Relaxed surfaces of AgTiIn2Zr4 (I4/mcm)

Miller indices refer to the conventional cell with roughly a = 11.4 Å, c = 5.3 Å. A slab's termination, or an adsorbate's site, needn't be the most stable one. Unless it was free, the lattice is the bulk crystal's, which may come from another functional.

A (110) slab (8 Ag, 16 In, 8 Ti and 32 Zr atoms, net moment 31.5 μB), relaxed in r2SCAN:
64
Lattice="5.4371 0 0 0 15.9232 0 0 0 30.9232" pbc="T T F"
Ag 1.359 0 7.675
Ag 4.078 0 7.675
In 0 4.027 8.651
In 2.719 11.896 8.651
Zr 2.719 2.563 8.837
Zr 0 13.361 8.837
Zr 2.719 5.462 8.877
Zr 0 10.462 8.877
Zr 0 1.193 9.966
Zr 0 6.852 9.96
Zr 2.719 9.071 9.96
Zr 2.719 14.73 9.966
Ti 1.345 3.992 11.329
Ti 4.092 3.992 11.329
Ti 1.374 11.931 11.329
Ti 4.063 11.931 11.329
In 2.719 1.462 11.55
In 2.719 6.5 11.587
In 0 9.423 11.587
In 0 14.461 11.55
Zr 0 1.134 13.085
Zr 0 6.814 13.068
Zr 2.719 9.109 13.068
Zr 2.719 14.789 13.085
In 0 3.982 13.906
In 2.719 11.942 13.906
Zr 2.719 2.406 14.409
Zr 2.719 5.548 14.422
Zr 0 10.375 14.422
Zr 0 13.518 14.409
Ag 1.359 0 15.47
Ag 4.078 0 15.47
Ag 1.359 7.962 15.454
Ag 4.078 7.962 15.454
Zr 0 2.414 16.501
Zr 0 5.556 16.515
Zr 2.719 10.367 16.515
Zr 2.719 13.509 16.501
In 2.719 3.98 17.017
In 0 11.943 17.017
Zr 2.719 6.827 17.838
Zr 0 9.096 17.838
Zr 2.719 1.148 17.855
Zr 0 14.776 17.855
In 0 1.461 19.337
In 2.719 14.462 19.337
In 0 6.5 19.373
In 2.719 9.424 19.373
Ti 1.374 3.97 19.594
Ti 4.063 3.97 19.594
Ti 1.345 11.953 19.594
Ti 4.092 11.953 19.594
Zr 2.719 1.11 20.963
Zr 2.719 6.768 20.957
Zr 0 9.155 20.957
Zr 0 14.814 20.963
Zr 0 2.5 22.046
Zr 2.719 13.423 22.046
Zr 0 5.399 22.086
Zr 2.719 10.524 22.086
In 2.719 3.934 22.272
In 0 11.989 22.272
Ag 1.359 7.962 23.248
Ag 4.078 7.962 23.248

A (110) slab (4 Ag, 8 In, 4 Ti and 16 Zr atoms, net moment 18.4 μB), relaxed in r2SCAN with the first 12 atoms held:
32
Lattice="5.4371 0 0 2.7186 7.9616 0 0 0 29.7913" pbc="T T F"
Zr 5.437 1.132 13.064
Zr 5.437 6.83 13.064
In 5.437 3.981 14.005
Zr 2.719 2.398 14.33
Zr 2.719 5.564 14.33
Ag 1.359 0 15.462
Ag 4.078 0 15.462
Zr 5.437 2.398 16.593
Zr 5.437 5.564 16.593
In 2.719 3.981 16.918
Zr 2.719 1.132 17.859
Zr 2.719 6.83 17.859
Ag 1.359 0 7.618
Ag 4.078 0 7.618
In 5.437 3.981 8.652
Zr 2.719 2.491 8.809
Zr 2.719 5.47 8.809
Zr 5.437 1.188 9.928
Zr 5.437 6.774 9.928
Ti 4.086 3.981 11.368
Ti 6.789 3.981 11.368
In 2.719 1.438 11.518
In 2.719 6.524 11.518
In 5.437 1.449 19.39
In 5.437 6.512 19.39
Ti 1.376 3.981 19.538
Ti 4.061 3.981 19.538
Zr 2.719 1.138 20.982
Zr 2.719 6.824 20.982
Zr 5.437 2.563 22.054
Zr 5.437 5.398 22.054
In 2.719 3.981 22.251

A (101) slab (6 Ag, 12 In, 6 Ti and 24 Zr atoms, net moment 25.6 μB), relaxed in r2SCAN:
48
Lattice="8.4129 0 0 0.8785 8.367 0 0 0 28.91" pbc="T T F"
Zr 1.333 4.86 7.806
In 6.443 0.576 7.916
Ag 2.226 2.076 8.176
Zr 5.074 3.274 8.334
Ti 6.955 6.065 8.386
In 3.996 6.04 8.667
Zr 1.561 7.737 8.65
Zr 7.875 2.892 9.296
Zr 4.038 0.299 9.798
In 8.79 5.498 10.505
Zr 2.854 3.723 10.551
Ti 5.933 5.372 10.721
Ag 1.375 1.201 10.762
Zr 7.906 8.303 10.957
In 5.519 2.549 11.263
Zr 2.865 6.775 11.597
Zr 8.218 3.161 12.465
In 5.533 7.38 12.745
Zr 3.171 1.625 13.089
Ag 0.447 0.374 13.217
Ti 5.086 4.583 13.246
Zr 8.206 6.199 13.427
In 2.273 4.437 13.633
Zr 6.128 1.31 14.103
Zr 3.164 7.057 14.807
In 7.019 3.93 15.277
Zr 1.085 2.168 15.483
Ti 4.205 3.784 15.664
Ag 8.845 7.993 15.693
Zr 6.12 6.742 15.821
In 3.758 0.987 16.165
Zr 1.073 5.205 16.445
Zr 6.426 1.592 17.313
In 3.772 5.818 17.647
Zr 1.386 0.064 17.953
Ag 7.916 7.166 18.148
Ti 3.359 2.995 18.189
In 0.501 2.869 18.405
Zr 6.438 4.644 18.359
Zr 5.254 8.068 19.112
Zr 1.416 5.475 19.614
In 5.296 2.327 20.243
Zr 7.731 0.63 20.26
Ti 2.336 2.302 20.524
Zr 4.217 5.093 20.576
Ag 7.066 6.291 20.734
In 2.849 7.791 20.994
Zr 7.958 3.506 21.104

A (001) slab (8 Ag, 16 In, 8 Ti and 32 Zr atoms, net moment 30.4 μB), relaxed in r2SCAN:
64
Lattice="11.2594 0 0 0 11.2594 0 0 0 25.8742" pbc="T T F"
Ag 0 0 7.402
Ti 0 5.63 7.781
In 7.481 1.813 8.808
In 3.778 9.446 8.808
In 1.854 3.76 8.853
In 9.405 7.5 8.853
Zr 2.461 0.852 9.044
Zr 10.403 2.542 9.01
Zr 8.255 4.737 9.031
Zr 3.005 6.522 9.031
Zr 0.856 8.717 9.01
Zr 8.798 10.407 9.044
Zr 4.76 3.047 9.084
Zr 6.5 8.213 9.084
Ag 5.63 5.63 10.021
Ti 5.63 0 10.095
Ag 0 0 10.222
Ti 0 5.63 10.23
Zr 6.505 3.16 11.522
Zr 3.154 4.749 11.542
Zr 8.105 6.511 11.542
Zr 4.754 8.1 11.522
Zr 8.789 0.886 11.604
In 3.847 1.756 11.637
Zr 0.895 2.472 11.613
Zr 10.365 8.787 11.613
In 7.412 9.504 11.637
Zr 2.471 10.374 11.604
In 9.473 3.818 11.656
In 1.787 7.441 11.656
Ti 0 5.63 12.9
Ag 5.63 5.63 12.867
Ag 0 0 13.007
Ti 5.63 0 12.974
In 7.417 1.811 14.218
In 1.782 3.874 14.237
In 9.477 7.385 14.237
In 3.843 9.448 14.218
Zr 2.475 0.881 14.332
Zr 4.735 3.157 14.261
Zr 8.1 4.744 14.27
Zr 3.159 6.515 14.27
Zr 6.525 8.102 14.261
Zr 8.784 10.378 14.332
Zr 10.384 2.47 14.352
Zr 0.876 8.789 14.352
Ti 5.63 0 15.644
Ag 5.63 5.63 15.652
Ti 0 5.63 15.779
Ag 0 0 15.853
Zr 8.634 0.892 16.843
Zr 0.87 2.583 16.791
Zr 3.169 4.777 16.83
Zr 8.091 6.482 16.83
Zr 10.389 8.677 16.791
Zr 2.625 10.367 16.843
Zr 6.486 3.087 16.864
Zr 4.774 8.172 16.864
In 3.775 1.87 17.022
In 7.484 9.389 17.022
In 9.408 3.816 17.066
In 1.852 7.443 17.066
Ti 5.63 0 18.093
Ag 5.63 5.63 18.472

A (100) slab (4 Ag, 8 In, 4 Ti and 16 Zr atoms, net moment 13.5 μB), relaxed in r2SCAN with the first 12 atoms held:
32
Lattice="5.4371 0 0 0 11.2594 0 0 0 26.8978" pbc="T T F"
Zr 0 3.134 11.529
Zr 2.719 8.125 11.529
In 2.719 1.785 12.419
In 0 9.474 12.419
Zr 2.719 4.735 13.13
Zr 0 6.525 13.13
Zr 0 0.895 13.768
Zr 2.719 10.364 13.768
In 0 3.845 14.479
In 2.719 7.415 14.479
Zr 2.719 2.496 15.369
Zr 0 8.764 15.369
Zr 2.719 0.876 7.959
Zr 0 10.383 7.959
In 0 2.047 8.68
In 2.719 9.213 8.68
Zr 2.719 3.052 9.826
Zr 0 8.208 9.826
Ti 1.359 0 10.463
Ti 4.078 0 10.463
Ag 1.359 5.63 10.567
Ag 4.078 5.63 10.567
Ag 1.359 0 16.331
Ag 4.078 0 16.331
Ti 1.359 5.63 16.435
Ti 4.078 5.63 16.435
Zr 0 2.578 17.071
Zr 2.719 8.681 17.071
In 2.719 3.583 18.218
In 0 7.676 18.218
Zr 0 4.753 18.939
Zr 2.719 6.506 18.939

A (100) slab (4 Ag, 8 In, 4 Ti and 16 Zr atoms, net moment 18.4 μB), relaxed in r2SCAN with the first 12 atoms held:
32
Lattice="5.4371 0 0 0 11.2594 0 0 0 26.8978" pbc="T T F"
Zr 0 3.134 11.529
Zr 2.719 8.125 11.529
In 2.719 1.785 12.419
In 0 9.474 12.419
Zr 2.719 4.735 13.13
Zr 0 6.525 13.13
Zr 0 0.895 13.768
Zr 2.719 10.364 13.768
In 0 3.845 14.479
In 2.719 7.415 14.479
Zr 2.719 2.496 15.369
Zr 0 8.764 15.369
Zr 2.719 0.849 7.866
Zr 0 10.41 7.866
In 0 2.033 8.676
In 2.719 9.227 8.676
Zr 2.719 3.013 9.817
Zr 0 8.246 9.817
Ti 1.359 0 10.504
Ti 4.078 0 10.504
Ag 1.359 5.63 10.57
Ag 4.078 5.63 10.57
Ag 1.359 0 16.328
Ag 4.078 0 16.328
Ti 1.359 5.63 16.393
Ti 4.078 5.63 16.393
Zr 0 2.616 17.081
Zr 2.719 8.643 17.081
In 2.719 3.597 18.222
In 0 7.662 18.222
Zr 0 4.78 19.032
Zr 2.719 6.479 19.032

A (321) slab (8 Ag, 16 In, 8 Ti and 32 Zr atoms, net moment 31.4 μB), relaxed in r2SCAN:
64
Lattice="8.4129 0 0 4.0206 15.128 0 0 0 24.7093" pbc="T T F"
Ag 7.109 7.336 7.532
In 3.746 4.782 7.577
In 2.149 0.488 7.769
Zr 6.729 12.567 7.913
Zr 8.851 9.786 7.99
Ti 8.947 15.088 8.004
Zr 1.197 3.321 8.065
Zr 9.834 6.5 8.457
Zr 3.529 10.751 8.477
In 7.029 1.807 8.577
Ag 6.173 9.695 8.776
Zr 6.438 4.767 8.874
Zr 4.399 7.378 8.925
In 9.59 12.572 8.896
Zr 3.893 14.022 8.865
Ti 4.138 2.178 9.117
In 10.452 8.899 10.24
Ag 5.383 11.857 10.34
Zr 7.164 14.25 10.339
Ti 3.286 4.298 10.4
Zr 7.692 7.641 10.423
Zr 1.011 1.645 10.54
In 8.856 4.726 10.671
Zr 10.166 15.126 10.839
Zr 8.064 10.785 10.963
Zr 4.767 9.185 11.443
Zr 6.393 3.176 11.501
In 5.265 6.108 11.476
Zr 11.063 11.705 11.475
Ti 2.432 6.493 11.684
Ag 4.501 14.056 11.693
In 3.721 1.834 11.918
In 8.712 13.294 12.791
Ag 7.933 1.072 13.016
Ti 10.001 8.635 13.026
Zr 1.37 3.423 13.234
In 7.169 9.02 13.233
Zr 6.041 11.952 13.209
Zr 7.667 5.943 13.266
Zr 4.369 4.343 13.746
Zr 2.267 0.002 13.871
In 3.578 10.402 14.038
Zr 11.423 13.483 14.169
Zr 4.742 7.487 14.287
Ti 9.148 10.83 14.309
Zr 5.27 0.878 14.37
Ag 7.051 3.271 14.37
In 1.982 6.229 14.469
Ti 8.295 12.95 15.592
Zr 8.54 1.106 15.844
In 2.844 2.556 15.814
Zr 8.034 7.75 15.784
Zr 5.995 10.361 15.835
Ag 6.26 5.433 15.933
In 5.405 13.321 16.132
Zr 8.905 4.377 16.233
Zr 2.6 8.628 16.252
Zr 11.237 11.807 16.644
Ti 3.486 0.04 16.705
Zr 3.582 5.342 16.719
Zr 5.704 2.561 16.797
In 10.285 14.64 16.94
In 8.687 10.346 17.132
Ag 5.324 7.792 17.177

A (210) slab (10 Ag, 20 In, 10 Ti and 40 Zr atoms, net moment 42.5 μB), relaxed in r2SCAN:
80
Lattice="5.4371 0 0 0 25.1768 0 0 0 26.6674" pbc="T T F"
In 0 19.996 7.515
Zr 2.719 10.63 7.778
Zr 2.719 14.607 7.878
In 0 9.196 8.022
In 0 0.651 8.057
Ag 1.348 5.087 8.202
Ag 4.089 5.087 8.202
Zr 2.719 2.409 8.261
Zr 0 12.242 8.503
Zr 0 22.798 8.478
Zr 2.719 7.836 8.611
Ti 1.364 17.682 8.573
Ti 4.073 17.682 8.573
Zr 2.719 20.826 8.863
In 0 15.234 8.993
Zr 2.719 24.552 9.118
Zr 0 2.98 10.028
In 2.719 12.51 10.017
Zr 0 6.918 10.142
Ti 1.349 10.027 10.577
Ti 4.088 10.027 10.577
Zr 0 20.042 10.564
Zr 2.719 15.482 10.664
Zr 2.719 4.638 10.781
In 2.719 18.521 10.856
In 2.719 1.659 11.039
Ag 1.378 22.627 10.958
Ag 4.059 22.627 10.958
Zr 0 0.074 11.208
Zr 0 13.303 11.361
In 2.719 7.657 11.509
Zr 0 17.057 11.537
In 0 4.887 12.404
Zr 2.719 20.749 12.803
Zr 2.719 24.494 12.879
Zr 2.719 12.492 12.968
Zr 0 7.865 13.101
In 0 10.852 13.059
Ti 1.328 2.518 13.334
Ti 4.109 2.518 13.334
Ag 1.36 15.106 13.334
Ag 4.077 15.106 13.334
In 0 19.36 13.609
Zr 0 22.347 13.566
Zr 2.719 17.72 13.699
Zr 2.719 5.719 13.789
Zr 2.719 9.463 13.864
In 0 0.148 14.263
Zr 0 13.155 15.13
In 2.719 22.555 15.159
Zr 0 16.91 15.306
Zr 0 4.962 15.46
In 2.719 3.376 15.628
Ag 1.378 7.585 15.709
Ag 4.059 7.585 15.709
In 2.719 11.691 15.811
Zr 2.719 0.397 15.886
Zr 2.719 14.731 16.004
Zr 0 10.17 16.103
Ti 1.349 20.186 16.09
Ti 4.088 20.186 16.09
Zr 0 23.295 16.525
Zr 0 2.055 16.64
In 2.719 17.702 16.651
Zr 2.719 5.66 17.55
In 0 14.978 17.674
Zr 2.719 9.387 17.804
Ti 1.364 12.53 18.094
Ti 4.073 12.53 18.094
Zr 2.719 22.376 18.057
Zr 0 7.414 18.189
Zr 0 17.97 18.164
Zr 2.719 2.626 18.407
Ag 1.348 25.125 18.466
Ag 4.089 25.125 18.466
In 0 4.385 18.611
In 0 21.016 18.646
Zr 2.719 15.606 18.79
Zr 2.719 19.582 18.889
In 0 10.216 19.153

A (411) slab (10 Ag, 20 In, 10 Ti and 40 Zr atoms, net moment 43.1 μB), relaxed in r2SCAN:
80
Lattice="11.3974 0 0 1.6709 12.3913 0 0 0 26.2602" pbc="T T F"
Ag 8.48 7.128 7.613
In 12.035 10.009 7.694
Zr 3.664 9.11 7.857
Ti 7.862 0.879 7.963
In 10.454 1.897 8.13
In 3.082 2.008 8.187
Zr 5.656 5.925 8.173
Zr 6.301 11.796 8.247
Zr 0.965 4.195 8.384
Zr 8.485 4.23 8.367
Zr 2.865 12.052 8.491
Ag 6.45 8.759 8.645
Zr 9.039 10.012 8.583
In 2.709 6.507 8.662
Ti 5.892 2.494 8.921
Zr 11.166 7.276 8.987
Zr 11.384 11.897 9.986
Ti 3.694 4.079 10.062
Ag 4.634 10.285 10.158
In 6.648 0.134 10.323
Zr 8.284 7.137 10.506
Zr 1.892 8.994 10.455
Zr 0.806 2.237 10.579
In 6.453 4.68 10.682
In 10.401 4.849 10.657
Zr 4.797 7.361 10.715
Zr 8.589 2.383 10.766
Zr 3.644 0.63 10.898
In 10.27 9.31 11.192
Ti 1.751 5.502 11.254
Zr 7.234 9.987 11.437
Ag 2.652 11.704 11.354
Zr 5.795 2.319 12.402
Ag 10.431 0.754 12.535
Ti 11.187 6.954 12.508
In 2.773 3.161 12.632
Zr 8.317 5.072 13.009
Zr 9.46 11.752 12.978
In 2.57 7.615 13.057
Zr 4.443 9.968 13.069
Zr 4.734 5.334 13.191
In 6.608 7.687 13.203
Zr 11.115 3.55 13.282
Zr 12.258 10.23 13.251
In 6.405 12.141 13.628
Ag 8.473 2.156 13.726
Ti 9.389 8.348 13.752
Zr 1.711 0.592 13.859
Zr 1.944 5.314 14.823
Ag 6.526 3.597 14.907
Ti 7.427 9.8 15.006
In 10.305 5.992 15.069
Zr 3.863 2.28 15.362
Zr 10.316 0.527 15.495
Zr 4.38 7.94 15.545
In 10.175 10.452 15.603
In 2.725 10.622 15.578
Zr 6.701 0.673 15.681
Zr 7.286 6.308 15.805
Zr 12.291 8.165 15.754
In 0.859 2.777 15.937
Ag 4.544 5.017 16.102
Ti 5.483 11.222 16.199
Zr 9.191 3.405 16.274
Ti 1.615 0.417 17.339
Zr 9.409 8.026 17.273
Ag 2.728 6.542 17.615
In 6.469 8.795 17.598
Zr 11.536 5.29 17.677
Zr 6.313 3.249 17.769
Zr 8.213 11.106 17.876
Zr 12.09 11.072 17.893
Zr 2.877 3.506 18.013
In 4.424 0.902 18.074
In 8.45 1.013 18.13
Zr 3.521 9.377 18.088
Ti 11.042 2.031 18.297
Zr 5.513 6.191 18.403
In 8.541 5.293 18.566
Ag 12.095 8.173 18.647
